Relaxed structures: In0.125Ga0.875Sb/In0.125Al0.875Sb on GaSb(001)

Each layer is strained to the substrate's lattice, and an alloy is one quasirandom cell.

A superlattice of the two layers (Al20Ga20In8Sb48), relaxed in r2SCAN:
96
Lattice="8.6394 0 0 0 8.6394 0 0 0 37.5488" pbc="T T T"
Ga 0.044 4.371 0.77
Ga 4.283 4.36 0.823
In 0.036 8.6 0.756
Ga 4.269 8.594 0.781
Sb 6.496 4.414 2.256
Sb 6.391 8.538 2.317
Sb 2.151 4.347 2.387
Sb 2.235 8.622 2.45
Ga 2.176 2.179 3.925
In 6.477 2.172 3.891
Ga 6.467 6.46 3.914
Ga 2.171 6.467 3.962
Sb 0.083 2.157 5.519
Sb 4.248 2.168 5.534
Sb 4.331 6.465 5.477
Sb 8.629 6.481 5.459
Ga 0.009 4.331 7.014
Ga 4.312 4.329 7.015
Ga 0.009 8.626 7.018
Ga 4.311 8.625 7.019
Sb 6.482 0.002 8.542
Sb 2.173 4.332 8.537
Sb 6.467 4.317 8.524
Sb 2.159 8.627 8.557
Ga 2.175 2.172 10.064
Ga 6.464 2.172 10.065
Ga 2.174 6.468 10.063
Ga 6.463 6.468 10.063
Sb 0.01 6.401 11.544
Sb 4.321 2.15 11.621
Sb 8.638 2.239 11.559
Sb 4.306 6.489 11.606
Ga 4.309 4.329 13.119
Ga 0.015 4.33 13.156
In 0.016 8.632 13.184
Ga 4.305 8.629 13.166
Sb 6.461 4.394 14.632
Sb 2.185 4.312 14.693
Sb 2.256 0.014 14.82
Sb 6.383 8.555 14.759
Ga 2.206 2.201 16.305
In 6.44 2.197 16.327
Ga 2.197 6.444 16.259
Ga 6.436 6.435 16.295
Sb 0.017 6.395 17.74
Sb 0.101 2.246 17.871
Sb 4.294 6.446 17.866
Sb 4.223 2.18 18
Al 0.045 4.363 19.44
In 0.042 8.598 19.434
Al 4.272 8.596 19.446
Al 4.28 4.354 19.499
Sb 6.498 4.412 20.947
Sb 6.397 8.548 21.006
Sb 2.147 4.349 21.081
Sb 2.239 8.618 21.14
Al 2.167 2.175 22.627
In 6.474 2.175 22.605
Al 6.473 6.465 22.621
Al 2.167 6.469 22.677
Sb 0.078 2.159 24.248
Sb 4.334 6.469 24.205
Sb 8.625 6.481 24.193
Sb 4.243 2.168 24.26
Al 0.007 4.332 25.767
Al 4.315 4.331 25.768
Al 0.006 8.628 25.766
Al 4.314 8.627 25.766
Sb 6.481 0.002 27.313
Sb 2.169 4.33 27.314
Sb 6.472 4.318 27.304
Sb 2.158 8.631 27.323
Al 2.172 2.167 28.859
Al 6.468 2.166 28.861
Al 2.171 6.475 28.859
Al 6.467 6.474 28.86
Sb 4.321 2.146 30.434
Sb 0 2.236 30.379
Sb 0.008 6.403 30.367
Sb 4.309 6.494 30.422
Al 0.015 4.327 31.999
Al 4.31 4.326 31.951
In 0.016 8.633 32.024
Al 4.306 8.633 32.006
Sb 2.188 4.307 33.545
Sb 6.458 4.399 33.487
Sb 6.388 8.559 33.621
Sb 2.254 0.019 33.68
Al 2.195 6.441 35.127
Al 2.203 2.206 35.188
In 6.439 2.203 35.196
Al 6.436 6.434 35.18
Sb 0.02 6.389 36.626
Sb 0.089 2.26 36.759
Sb 4.286 6.453 36.759
Sb 4.233 2.179 36.89
